Relaxed structures from a DFT study of the Σ53 (720)[001] symmetric tilt grain boundary in diamond-cubic Si

They can include metastable forms and reference structures, such as a clean host or a free molecule. Learned potentials proposed many of the starting structures, and made any amorphous part.

One form of the boundary (Si172), relaxed in r2SCAN:
172
Lattice="5.4442 0 0 -2.7221 19.8173 0 0 0 32.3686" pbc="T T T"
Si 1.618 16.437 0.005
Si 2.977 0.966 0.11
Si 4.322 5.317 0.251
Si 2.983 9.572 0.408
Si -1.113 13.819 0.695
Si -2.466 18.144 0.891
Si 1.615 2.686 0.974
Si 0.271 7.002 1.138
Si 1.596 11.189 1.427
Si 0.259 15.485 1.675
Si 4.331 0.033 1.777
Si 2.955 4.356 1.943
Si -1.091 8.668 2.101
Si 2.949 12.877 2.343
Si 0.232 1.77 2.623
Si -1.089 17.193 2.557
Si 1.596 6.047 2.856
Si 0.255 10.299 3.168
Si 1.606 14.505 3.374
Si 0.253 18.92 3.453
Si 4.332 3.427 3.631
Si 3.005 7.706 3.76
Si -1.153 12.009 4.048
Si 3.026 16.174 4.216
Si 1.583 0.859 4.276
Si 0.192 5.166 4.555
Si 1.668 9.295 4.812
Si 1.698 17.891 5.011
Si 0.229 13.615 5.117
Si 2.958 2.487 5.31
Si 4.33 6.919 5.531
Si 2.972 11.012 5.72
Si -2.472 19.623 5.874
Si -1.084 15.373 6.012
Si 1.623 4.252 6.157
Si 0.305 8.522 6.602
Si 0.362 17.117 6.747
Si 1.134 12.127 6.756
Si 3.828 0.9 6.856
Si 2.872 6.046 7.138
Si -0.682 10.566 7.241
Si -0.664 19.142 7.34
Si 0.602 3.466 8.086
Si 3.35 14.795 8.087
Si 1.467 7.6 8.492
Si 4.239 4.944 8.623
Si 1.541 16.342 8.62
Si 5.069 1.454 8.724
Si 2.334 12.74 8.683
Si 3.766 10.934 9.389
Si -1.659 19.542 9.428
Si 2.419 3.822 9.568
Si -0.289 15.179 9.597
Si -0.075 6.449 9.948
Si 2.501 9.058 10.235
Si 2.477 17.763 10.271
Si 3.734 2.164 10.456
Si 0.992 13.429 10.458
Si 2.404 0.455 11.223
Si 1.146 4.878 11.159
Si -0.322 11.67 11.238
Si -1.601 16.125 11.283
Si 3.882 7.508 11.455
Si -0.261 3.175 11.996
Si 1.102 18.605 12.017
Si 1.13 9.987 12.065
Si 2.444 14.368 12.086
Si 2.579 5.872 12.651
Si 1.083 1.463 12.876
Si -1.633 12.646 12.971
Si -0.241 16.954 12.988
Si -0.225 8.405 13.178
Si 3.838 4.138 13.624
Si 2.441 19.577 13.719
Si 1.12 15.242 13.83
Si 2.44 10.952 13.854
Si 1.125 6.776 14.255
Si 2.464 2.438 14.519
Si -1.619 17.906 14.633
Si -0.274 13.562 14.703
Si 3.845 9.333 14.87
Si -0.214 5.074 15.234
Si 3.824 0.728 15.397
Si 2.478 16.181 15.507
Si 1.102 11.884 15.601
Si 2.491 7.701 15.926
Si 1.104 3.381 16.19
Si -0.255 18.851 16.294
Si -1.6 14.5 16.436
Si -0.261 10.245 16.592
Si 3.835 5.999 16.88
Si 5.188 1.674 17.075
Si 1.107 17.131 17.158
Si 2.451 12.815 17.323
Si 1.126 8.629 17.611
Si 2.463 4.333 17.859
Si -1.609 19.785 17.961
Si -0.233 15.461 18.127
Si 3.813 11.15 18.285
Si -0.227 6.941 18.527
Si 3.811 2.625 18.742
Si 2.49 18.047 18.807
Si 1.126 13.771 19.04
Si 2.467 9.518 19.352
Si 2.469 0.897 19.637
Si 1.116 5.312 19.559
Si -1.61 16.39 19.815
Si -0.283 12.112 19.944
Si 3.875 7.808 20.233
Si -0.304 3.643 20.4
Si 1.139 18.959 20.46
Si 2.53 14.651 20.739
Si 1.054 10.522 20.996
Si 1.024 1.927 21.195
Si 2.493 6.202 21.301
Si -0.236 17.33 21.494
Si -1.608 12.899 21.715
Si -0.249 8.805 21.904
Si 5.195 0.194 22.059
Si 3.806 4.444 22.197
Si 1.099 15.565 22.341
Si 2.417 11.295 22.786
Si 2.36 2.7 22.932
Si 1.588 7.69 22.94
Si -1.106 18.917 23.04
Si -0.149 13.771 23.323
Si 3.404 9.252 23.425
Si 3.386 0.675 23.524
Si -0.628 5.022 24.272
Si 2.12 16.351 24.271
Si 1.255 12.218 24.676
Si 1.182 3.475 24.805
Si -1.517 14.874 24.807
Si 0.388 7.077 24.868
Si -2.347 18.363 24.908
Si 4.381 0.276 25.612
Si -1.044 8.884 25.573
Si 3.011 4.639 25.781
Si 0.303 15.995 25.752
Si 2.797 13.368 26.133
Si 0.221 10.759 26.42
Si 0.245 2.054 26.456
Si 1.73 6.388 26.642
Si -1.012 17.654 26.64
Si 1.576 14.94 27.343
Si 3.044 8.147 27.422
Si 0.318 19.362 27.407
Si 4.323 3.693 27.468
Si -1.16 12.309 27.639
Si 1.62 1.212 28.201
Si 1.592 9.831 28.249
Si 2.983 16.642 28.181
Si 0.278 5.449 28.271
Si 0.143 13.946 28.835
Si 1.639 18.354 29.06
Si 2.963 2.863 29.172
Si 4.355 7.171 29.156
Si 2.947 11.412 29.362
Si -1.116 15.68 29.808
Si 0.281 0.24 29.903
Si 1.602 4.575 30.014
Si 0.282 8.865 30.038
Si 1.597 13.042 30.44
Si 0.258 17.379 30.703
Si 4.341 1.911 30.817
Si 2.996 6.255 30.887
Si -1.122 10.484 31.054
Si 2.936 14.744 31.418
Si -1.102 19.09 31.581
Si 0.244 3.636 31.691
Si 1.62 7.933 31.785
Si 0.231 12.116 32.11

One form of the boundary (Si172), relaxed in r2SCAN:
172
Lattice="5.4442 0 0 -2.7221 19.8173 0 0 0 32.459" pbc="T T T"
Si -0.978 13.272 0.049
Si 0.459 17.605 0.231
Si 1.782 1.969 0.587
Si 3.116 6.254 0.783
Si 1.738 10.605 0.846
Si 3.152 14.965 1.009
Si 1.797 19.272 1.228
Si 0.409 3.648 1.556
Si -0.968 7.963 1.646
Si 0.379 12.33 1.702
Si -0.89 16.664 1.907
Si 3.131 1.046 2.306
Si 1.775 5.32 2.505
Si 3.083 9.658 2.507
Si 1.751 13.997 2.635
Si -2.211 18.366 2.853
Si 4.483 2.712 3.259
Si 0.387 7.026 3.348
Si -1.019 11.391 3.332
Si 0.484 15.719 3.575
Si 1.813 0.132 4.068
Si 1.725 8.767 4.207
Si 3.096 4.355 4.251
Si 3.069 13.035 4.314
Si 1.934 17.396 4.489
Si 0.362 1.816 5.008
Si 0.311 10.506 5.004
Si 4.488 6.071 5.051
Si -0.977 14.721 5.12
Si 0.593 18.914 5.661
Si 3.148 7.815 5.827
Si 1.711 3.476 6.032
Si 1.67 12.135 6.007
Si -2.104 16.477 6.136
Si -1.048 9.583 6.669
Si 4.553 0.773 6.758
Si 0.338 13.875 6.812
Si 0.368 5.317 6.87
Si -0.2 17.444 7.337
Si 1.545 15.789 7.419
Si 1.733 7.153 7.551
Si 2.544 10.706 7.639
Si 2.656 1.998 7.701
Si 0.726 9.197 8.177
Si 0.838 0.533 8.525
Si -0.865 13.586 8.814
Si 4.689 4.985 8.949
Si 2.701 15.136 9.313
Si -0.689 18.443 9.449
Si 2.887 6.544 9.464
Si 3.649 11.549 9.488
Si 3.643 2.975 9.588
Si -0.346 9.81 10.212
Si 0.915 14.007 10.322
Si 5.032 1.27 10.401
Si 1.009 5.455 10.46
Si -1.771 16.717 10.723
Si 3.75 8.066 11.067
Si 2.249 12.316 11.186
Si 0.886 19.306 11.169
Si 2.249 3.698 11.319
Si -0.401 15.13 11.865
Si 0.941 10.612 12.011
Si -0.341 6.434 12.105
Si 0.906 2.02 12.209
Si 2.228 17.654 12.319
Si -1.774 13.385 12.731
Si 2.36 8.94 12.804
Si 3.679 4.697 12.922
Si 2.317 0.34 13.023
Si 0.971 16.023 13.496
Si -0.411 11.665 13.632
Si 1 7.307 13.79
Si 5.001 2.993 13.873
Si -1.803 18.54 14.025
Si 2.319 14.312 14.412
Si 3.683 9.95 14.494
Si 2.328 5.582 14.639
Si 3.64 1.289 14.769
Si -0.443 16.931 15.129
Si 0.956 12.614 15.313
Si -0.383 8.273 15.417
Si 0.928 3.913 15.553
Si 2.306 19.459 15.747
Si -1.769 15.237 16.093
Si 2.335 10.908 16.179
Si 3.7 6.545 16.278
Si 2.263 2.212 16.46
Si 0.941 17.848 16.817
Si -0.393 13.564 17.013
Si 0.984 9.212 17.075
Si -0.43 4.852 17.239
Si 0.925 0.545 17.458
Si 2.313 16.169 17.785
Si 2.343 7.488 17.931
Si 3.69 11.855 17.875
Si 3.613 3.154 18.136
Si -0.409 18.771 18.535
Si -0.361 10.159 18.736
Si 0.947 14.498 18.734
Si 0.971 5.82 18.864
Si 4.934 1.451 19.083
Si -1.761 17.105 19.488
Si 3.741 8.426 19.561
Si 2.335 12.791 19.578
Si 2.238 4.099 19.805
Si 0.909 19.685 20.297
Si 0.997 11.051 20.437
Si -0.347 6.782 20.543
Si -0.374 15.462 20.481
Si 0.788 2.422 20.719
Si 2.411 9.311 21.233
Si 2.36 18.002 21.238
Si 3.699 5.096 21.35
Si -1.766 13.747 21.28
Si 2.129 0.903 21.89
Si -0.426 12.002 22.056
Si 1.052 7.682 22.237
Si 1.011 16.341 22.261
Si 4.826 3.34 22.366
Si 3.77 10.235 22.898
Si 2.384 5.942 23.041
Si -1.831 19.045 22.987
Si 2.354 14.501 23.1
Si 2.922 2.373 23.567
Si 1.177 4.028 23.648
Si 0.989 12.665 23.78
Si 0.178 9.111 23.868
Si 0.066 17.82 23.93
Si 1.996 10.62 24.407
Si 1.884 19.285 24.755
Si 3.587 6.231 25.044
Si -1.967 14.833 25.179
Si 0.021 4.681 25.543
Si 3.411 1.374 25.678
Si -0.927 8.268 25.718
Si -0.165 13.274 25.694
Si -0.921 16.843 25.817
Si 3.069 10.007 26.441
Si 1.807 5.811 26.552
Si -2.31 18.547 26.63
Si 1.714 14.363 26.69
Si 4.493 3.101 26.952
Si -1.028 11.752 27.296
Si 1.836 0.511 27.398
Si 0.473 7.501 27.415
Si 0.473 16.12 27.548
Si 3.123 4.687 28.095
Si 1.781 9.205 28.24
Si 3.063 13.383 28.335
Si 1.816 17.798 28.439
Si 0.494 2.163 28.549
Si 4.496 6.432 28.961
Si 0.362 10.878 29.034
Si -0.956 15.121 29.151
Si 0.405 19.478 29.252
Si 1.751 3.795 29.725
Si 3.133 8.152 29.862
Si 1.722 12.51 30.019
Si -2.279 16.824 30.102
Si 4.525 1.277 30.254
Si 0.404 5.505 30.642
Si -0.961 9.867 30.724
Si 0.394 14.236 30.868
Si -0.918 18.529 30.998
Si 3.165 2.887 31.358
Si 1.767 7.203 31.543
Si 3.105 11.544 31.646
Si 1.794 15.904 31.783
Si 0.416 0.358 31.976
Si 4.491 4.58 32.322
Si 0.388 8.909 32.408

One form of the boundary (Si172), relaxed in r2SCAN:
172
Lattice="5.4442 0 0 -2.7221 19.8173 0 0 0 32.3491" pbc="T T T"
Si 1.091 11.176 0.163
Si 2.465 15.471 0.328
Si 1.116 19.79 0.443
Si -0.226 4.345 0.592
Si 3.851 8.655 0.834
Si -0.273 12.824 1.13
Si -1.632 17.176 1.206
Si 2.492 1.72 1.26
Si 1.123 6.02 1.579
Si 2.465 10.28 1.868
Si 1.116 14.495 2.02
Si 2.464 18.871 2.133
Si 3.843 3.37 2.26
Si -0.22 7.744 2.509
Si 1.148 0.801 2.919
Si -1.625 11.932 2.868
Si -0.299 16.163 2.86
Si 2.532 5.078 3.209
Si 1.118 9.377 3.594
Si 1.049 17.831 3.724
Si 2.451 13.625 3.784
Si -0.23 2.42 3.938
Si 3.833 6.83 4.147
Si -0.253 19.577 4.538
Si -0.281 11.008 4.611
Si -1.615 15.346 4.652
Si 1.101 4.158 4.801
Si 2.494 8.422 5.277
Si 4.317 0.881 5.509
Si 1.088 12.716 5.507
Si 2.412 17.061 5.473
Si -0.173 5.925 5.728
Si -2.077 19.137 6.001
Si 3.865 9.997 6.38
Si -0.261 14.479 6.401
Si 2.092 3.461 6.768
Si 1.194 7.468 7.011
Si 2.414 11.683 7.204
Si 3.894 4.947 7.284
Si 1.157 16.242 7.276
Si 3.095 1.47 7.383
Si -1.693 13.421 7.979
Si -1.091 19.592 8.067
Si 0.273 3.833 8.24
Si -0.186 9.048 8.199
Si 2.726 6.46 8.584
Si 0.168 17.777 8.837
Si 2.477 15.142 8.859
Si 1.073 10.905 9.049
Si 4.408 2.179 9.131
Si 1.542 4.9 9.821
Si -0.376 12.674 9.754
Si 0.295 0.464 9.882
Si 4.229 7.642 9.979
Si -1.141 16.191 9.953
Si 0.682 14.67 10.386
Si 1.597 18.579 10.627
Si 2.965 3.216 10.666
Si 2.04 10.544 11.209
Si 0.117 5.996 11.251
Si 1.629 1.486 11.527
Si -1.588 12.099 11.692
Si 2.994 17.006 11.696
Si 3.024 8.505 11.854
Si 4.328 4.23 12.264
Si 0.291 19.602 12.347
Si 1.62 15.259 12.471
Si 0.245 10.982 12.726
Si 1.596 6.867 12.876
Si 0.255 2.5 13.15
Si -1.092 17.969 13.321
Si 2.954 13.553 13.368
Si -1.06 9.268 13.639
Si 2.933 5.159 13.886
Si 4.345 0.772 14.023
Si 0.233 16.196 14.137
Si 1.563 11.961 14.411
Si 0.29 7.675 14.666
Si 1.62 3.437 14.817
Si -2.476 18.9 14.964
Si -1.125 14.51 15.075
Si 2.976 10.265 15.282
Si 4.326 6.03 15.592
Si 2.975 1.717 15.699
Si 1.608 17.15 15.795
Si 0.223 12.868 16.099
Si 1.631 8.642 16.338
Si 0.257 4.347 16.503
Si 1.606 0.027 16.618
Si 2.949 15.472 16.767
Si -1.129 11.162 17.008
Si 2.996 6.993 17.305
Si 4.354 2.641 17.38
Si 0.23 18.097 17.434
Si 1.599 13.797 17.754
Si 0.257 9.538 18.042
Si 1.606 5.322 18.195
Si 0.258 0.946 18.307
Si -1.121 16.448 18.434
Si 2.943 12.074 18.683
Si 3.021 3.655 19.034
Si 4.348 7.885 19.043
Si 1.574 19.017 19.093
Si 0.19 14.739 19.384
Si 1.604 10.441 19.769
Si 1.673 1.986 19.899
Si 0.271 6.192 19.959
Si 2.953 17.397 20.112
Si -1.111 12.987 20.322
Si 2.975 0.241 20.713
Si 4.337 4.471 20.826
Si 3.003 8.809 20.785
Si 1.621 15.66 20.975
Si 0.228 11.396 21.451
Si 0.31 2.756 21.647
Si 1.634 7.102 21.681
Si -1.595 18.936 21.684
Si 2.896 13.893 21.902
Si 4.799 0.68 22.176
Si 2.983 5.338 22.576
Si -1.143 9.82 22.555
Si 0.63 16.357 22.942
Si 1.528 12.35 23.186
Si 0.308 8.134 23.379
Si 1.565 3.575 23.451
Si -1.171 14.87 23.458
Si -0.373 18.348 23.558
Si 3.813 0.225 24.242
Si 4.415 6.397 24.153
Si 2.909 10.77 24.373
Si 2.45 15.984 24.414
Si -0.004 13.358 24.759
Si 2.554 2.041 25.012
Si 0.245 4.676 25.034
Si 1.649 8.912 25.224
Si -1.686 17.639 25.305
Si 3.099 7.143 25.928
Si 1.181 14.917 25.995
Si 3.863 3.626 26.128
Si 2.427 19.353 26.056
Si -1.506 12.176 26.154
Si 2.04 5.147 26.561
Si 1.125 1.238 26.802
Si -0.243 16.601 26.841
Si 0.682 9.274 27.384
Si 2.605 13.821 27.425
Si 1.093 18.332 27.701
Si -0.272 2.812 27.871
Si 4.31 7.718 27.866
Si -0.302 11.312 28.028
Si -1.605 15.587 28.438
Si 2.431 0.216 28.522
Si 1.102 4.558 28.645
Si 2.477 8.835 28.901
Si 1.126 12.95 29.05
Si 2.467 17.317 29.325
Si 3.814 1.848 29.496
Si -0.232 6.264 29.543
Si 3.783 10.549 29.814
Si -0.211 14.658 30.061
Si -1.623 19.045 30.198
Si 2.489 3.621 30.312
Si 1.159 7.856 30.586
Si 2.432 12.143 30.84
Si 1.102 16.38 30.991
Si 5.198 0.917 31.138
Si 3.847 5.307 31.249
Si -0.254 9.552 31.456
Si -1.604 13.787 31.767
Si -0.253 18.1 31.873
Si 1.114 2.668 31.969
Si 2.499 6.949 32.273

The cleaved cell (Si172), relaxed in r2SCAN:
172
Lattice="5.4442 0 0 -2.7221 19.8173 0 0 0 45.3686" pbc="T T F"
Si 0.529 18.759 6.902
Si 0.286 3.104 7.123
Si 4.296 4.902 7.076
Si 0.303 10.67 7.072
Si 2.946 14.631 7.07
Si 4.94 0.825 7.422
Si 1.31 16.502 7.623
Si 2.106 12.39 7.77
Si 2.445 3.746 8.026
Si 0.818 8.675 8.112
Si -1.438 19.302 8.287
Si -0.498 15.113 8.43
Si -0.224 6.502 8.643
Si 3.88 10.98 8.554
Si 3.773 2.085 9.093
Si 2.539 17.676 9.28
Si 2.615 9.179 9.493
Si 0.921 13.474 9.462
Si 1.174 4.877 9.704
Si 2.43 0.463 10.095
Si -1.602 16.033 10.273
Si 3.881 7.415 10.41
Si -0.341 11.765 10.408
Si -0.251 3.188 10.655
Si 1.135 18.639 10.939
Si 2.398 14.367 11.096
Si 1.142 10.084 11.191
Si 2.503 5.783 11.432
Si 1.07 1.502 11.688
Si -0.209 16.963 11.905
Si -0.211 8.372 12.11
Si -1.694 12.685 12.072
Si 3.849 4.096 12.37
Si 2.463 19.613 12.616
Si 1.107 15.268 12.826
Si 2.43 10.976 12.965
Si 1.128 6.715 13.119
Si 2.472 2.437 13.342
Si -1.607 17.926 13.535
Si -0.29 13.608 13.735
Si 3.85 9.293 13.824
Si -0.247 5.033 14.056
Si 3.819 0.739 14.279
Si 2.491 16.215 14.464
Si 1.068 11.914 14.643
Si 2.486 7.644 14.818
Si 1.109 3.375 15.031
Si -0.249 18.864 15.202
Si -1.614 14.539 15.442
Si -0.274 10.222 15.555
Si 3.839 5.954 15.752
Si 5.189 1.682 15.954
Si 1.106 17.156 16.103
Si 2.443 12.84 16.324
Si 1.13 8.593 16.52
Si 2.449 4.314 16.736
Si -1.613 19.796 16.863
Si -0.228 15.491 17.103
Si 3.799 11.14 17.24
Si -0.235 6.908 17.417
Si 3.811 2.623 17.63
Si 2.493 18.068 17.743
Si 1.114 13.788 18.023
Si 2.456 9.494 18.275
Si 2.469 0.902 18.542
Si 1.116 5.294 18.453
Si -1.617 16.413 18.774
Si -0.291 12.107 18.893
Si 3.875 7.785 19.133
Si -0.311 3.636 19.3
Si 1.135 18.972 19.391
Si 2.53 14.666 19.702
Si 1.048 10.506 19.924
Si 1.024 1.928 20.104
Si 2.488 6.188 20.204
Si -0.236 17.347 20.441
Si -1.616 12.896 20.661
Si -0.256 8.783 20.813
Si 5.194 0.203 20.987
Si 3.808 4.44 21.104
Si 1.09 15.575 21.293
Si 2.409 11.284 21.717
Si 2.358 2.704 21.843
Si 1.585 7.675 21.849
Si -1.109 18.929 21.982
Si 3.401 9.236 22.338
Si -0.158 13.773 22.264
Si 3.385 0.687 22.452
Si -0.629 5.018 23.182
Si 2.112 16.358 23.219
Si 1.248 12.215 23.607
Si 1.18 3.472 23.72
Si -1.526 14.877 23.75
Si 0.389 7.071 23.782
Si -2.353 18.37 23.847
Si 4.374 0.284 24.54
Si -1.042 8.879 24.486
Si 3.013 4.635 24.693
Si 0.294 15.998 24.696
Si 2.782 13.37 25.069
Si 0.214 10.761 25.345
Si 0.248 2.054 25.379
Si 1.733 6.384 25.556
Si -1.022 17.656 25.584
Si 3.047 8.145 26.334
Si 1.562 14.939 26.287
Si 0.313 19.367 26.335
Si 4.324 3.695 26.382
Si -1.169 12.313 26.568
Si 1.616 1.213 27.133
Si 2.972 16.639 27.124
Si 0.285 5.446 27.187
Si 1.598 9.831 27.165
Si 0.12 13.951 27.777
Si 1.631 18.359 27.986
Si 2.968 2.865 28.087
Si 4.361 7.169 28.062
Si 2.944 11.416 28.294
Si 0.277 0.235 28.837
Si -1.138 15.684 28.77
Si 1.608 4.573 28.934
Si 0.291 8.861 28.944
Si 1.581 13.045 29.371
Si 0.245 17.399 29.628
Si 4.337 1.91 29.732
Si 3.016 6.25 29.795
Si -1.102 10.485 29.967
Si 2.888 14.748 30.379
Si -1.109 19.097 30.53
Si 0.256 3.615 30.61
Si 1.633 7.927 30.681
Si 0.231 12.122 31.055
Si 1.575 16.47 31.319
Si 2.976 0.986 31.403
Si 4.338 5.293 31.521
Si 3.001 9.566 31.667
Si -1.142 13.818 32.015
Si -2.476 18.147 32.216
Si 1.615 2.695 32.291
Si 0.318 6.949 32.393
Si 1.648 11.199 32.71
Si 0.154 15.551 32.965
Si 4.332 0.041 33.051
Si 2.979 4.373 33.237
Si -1.066 8.593 33.303
Si 2.947 12.905 33.722
Si 0.232 1.75 33.937
Si -1.174 17.247 33.983
Si 1.622 6.059 34.171
Si 0.308 10.174 34.346
Si 1.531 14.628 34.632
Si 0.251 18.987 34.734
Si 4.342 3.403 34.905
Si 3.098 7.72 35.062
Si -0.968 11.887 35.294
Si 1.626 0.898 35.595
Si 2.783 16.371 35.677
Si 0.291 5.021 35.856
Si 1.653 9.276 36.093
Si 0.263 13.612 36.339
Si 3.029 2.49 36.642
Si 2.692 11.332 36.639
Si 1.452 18.221 36.604
Si 4.472 6.782 36.785
Si -1.831 14.563 36.891
Si -2.093 19.553 37.35
Si 2.363 6.169 37.607
Si 1.491 4.047 37.68
Si 0.817 7.93 37.839
Si 4.001 0.672 37.914
Si 2.032 13.137 37.879
Si -0.069 18.644 38.467

The cleaved cell (Si172, net moment 0.4 μB), relaxed in r2SCAN with forces of up to 0.21 eV/Å left:
172
Lattice="5.4442 0 0 -2.7221 19.8173 0 0 0 45.3686" pbc="T T F"
Si 0.667 3.45 6.547
Si -1.898 14.454 6.895
Si 4.554 4.912 7.521
Si 0.072 1.547 7.706
Si 0.585 8.902 7.713
Si 1.978 15.921 7.9
Si -1.367 19.394 7.865
Si 2.457 3.948 8.022
Si 2.985 12.512 8.012
Si -0.115 14.95 8.388
Si -1.334 10.473 8.615
Si -0.207 6.807 8.695
Si 3.694 2.176 8.988
Si 2.643 17.846 9.023
Si 2.293 9.181 9.436
Si 1.149 13.187 9.363
Si 1.108 4.982 9.676
Si 2.388 0.453 9.828
Si -1.5 16.025 10.021
Si 3.686 7.473 10.369
Si -0.27 11.64 10.375
Si -0.258 3.204 10.569
Si 1.131 18.624 10.716
Si 2.514 14.337 10.961
Si 1.134 10.027 11.288
Si 2.432 5.806 11.435
Si 1.093 1.479 11.518
Si -0.21 16.984 11.747
Si -1.62 12.671 11.984
Si -0.321 8.361 12.082
Si 3.813 4.097 12.289
Si 2.448 19.61 12.432
Si 1.132 15.273 12.646
Si 2.468 10.994 12.945
Si 1.046 6.72 13.094
Si 2.448 2.411 13.221
Si -1.617 17.933 13.381
Si -0.235 13.614 13.632
Si 3.833 9.296 13.822
Si -0.291 5.016 13.998
Si 3.817 0.723 14.133
Si 2.495 16.218 14.317
Si 1.094 11.932 14.594
Si 2.437 7.652 14.772
Si 1.09 3.354 14.926
Si -0.254 18.856 15.062
Si -1.601 14.549 15.315
Si -0.26 10.236 15.507
Si 3.797 5.949 15.684
Si 5.174 1.66 15.833
Si 1.103 17.15 15.966
Si 2.464 12.862 16.252
Si 1.112 8.597 16.481
Si 2.419 4.296 16.645
Si -1.616 19.783 16.738
Si -0.228 15.497 16.989
Si 3.802 11.153 17.175
Si -0.263 6.903 17.344
Si 3.798 2.607 17.519
Si 2.486 18.061 17.619
Si 1.116 13.804 17.934
Si 2.456 9.501 18.212
Si 2.455 0.891 18.429
Si 1.093 5.282 18.366
Si -1.62 16.415 18.661
Si -0.283 12.119 18.816
Si 3.862 7.781 19.064
Si -0.332 3.622 19.202
Si 1.128 18.965 19.275
Si 2.531 14.676 19.61
Si 1.043 10.512 19.851
Si 1.012 1.917 19.999
Si 2.469 6.18 20.119
Si -0.242 17.346 20.332
Si -1.618 12.906 20.574
Si -0.263 8.785 20.734
Si 5.184 0.193 20.881
Si 3.789 4.428 21.011
Si 1.089 15.585 21.195
Si 2.409 11.289 21.634
Si 2.341 2.692 21.746
Si 1.575 7.671 21.766
Si -1.118 18.925 21.877
Si -0.157 13.784 22.172
Si 3.39 9.235 22.254
Si 3.377 0.678 22.351
Si -0.643 5.007 23.091
Si 2.105 16.37 23.121
Si 1.247 12.222 23.516
Si 1.166 3.462 23.627
Si -1.53 14.89 23.649
Si 0.374 7.063 23.693
Si -2.356 18.378 23.75
Si 4.362 0.282 24.448
Si -1.052 8.876 24.397
Si 2.998 4.624 24.605
Si 0.288 16.011 24.598
Si 2.785 13.38 24.97
Si 0.207 10.762 25.244
Si 0.231 2.052 25.291
Si 1.72 6.376 25.466
Si -1.029 17.664 25.49
Si 3.032 8.143 26.241
Si 1.563 14.951 26.181
Si 4.306 3.686 26.302
Si 0.307 19.367 26.253
Si -1.167 12.319 26.466
Si 1.6 1.209 27.044
Si 2.968 16.648 27.032
Si 0.266 5.441 27.096
Si 1.586 9.834 27.065
Si 0.13 13.959 27.668
Si 1.62 18.356 27.913
Si 2.946 2.855 28.012
Si 4.35 7.171 27.969
Si 2.936 11.422 28.18
Si -1.129 15.686 28.659
Si 0.267 0.236 28.755
Si 1.582 4.567 28.847
Si 0.272 8.873 28.849
Si 1.595 13.06 29.259
Si 0.244 17.382 29.564
Si 4.314 1.896 29.666
Si 2.987 6.252 29.692
Si -1.123 10.503 29.862
Si 2.929 14.749 30.276
Si -1.128 19.083 30.446
Si 0.217 3.621 30.526
Si 1.629 7.942 30.579
Si 0.223 12.148 30.917
Si 1.605 16.439 31.236
Si 2.957 0.949 31.344
Si 4.296 5.312 31.434
Si 2.98 9.59 31.573
Si -1.111 13.835 31.925
Si -2.479 18.135 32.142
Si 1.578 2.663 32.184
Si 0.267 6.999 32.276
Si 1.606 11.231 32.573
Si 0.256 15.511 32.925
Si 4.298 0.008 33.035
Si 2.908 4.347 33.117
Si -1.057 8.676 33.229
Si 2.944 12.895 33.568
Si -1.107 17.21 33.836
Si 0.206 1.739 33.853
Si 1.556 6.042 34.019
Si 0.265 10.344 34.283
Si 1.625 14.545 34.612
Si 4.265 3.388 34.797
Si 3.024 7.682 34.836
Si 0.238 18.935 34.779
Si -1.113 12.026 35.256
Si 3.072 16.182 35.534
Si 1.515 0.881 35.597
Si 0.057 5.141 35.697
Si 1.729 9.328 35.831
Si 0.239 13.661 36.329
Si 1.758 17.919 36.378
Si 2.852 2.625 36.547
Si 4.221 6.859 36.681
Si 3.077 10.927 36.943
Si 1.8 4.686 37.133
Si -2.466 19.701 37.323
Si -1.208 15.277 37.407
Si 0.612 8.119 37.52
Si -0.087 17.311 37.633
Si 3.581 0.794 37.829
Si 1.214 12.076 37.84
Si -0.226 10.317 37.861
Si 2.42 6.564 38.279
Si -0.708 19.206 38.822
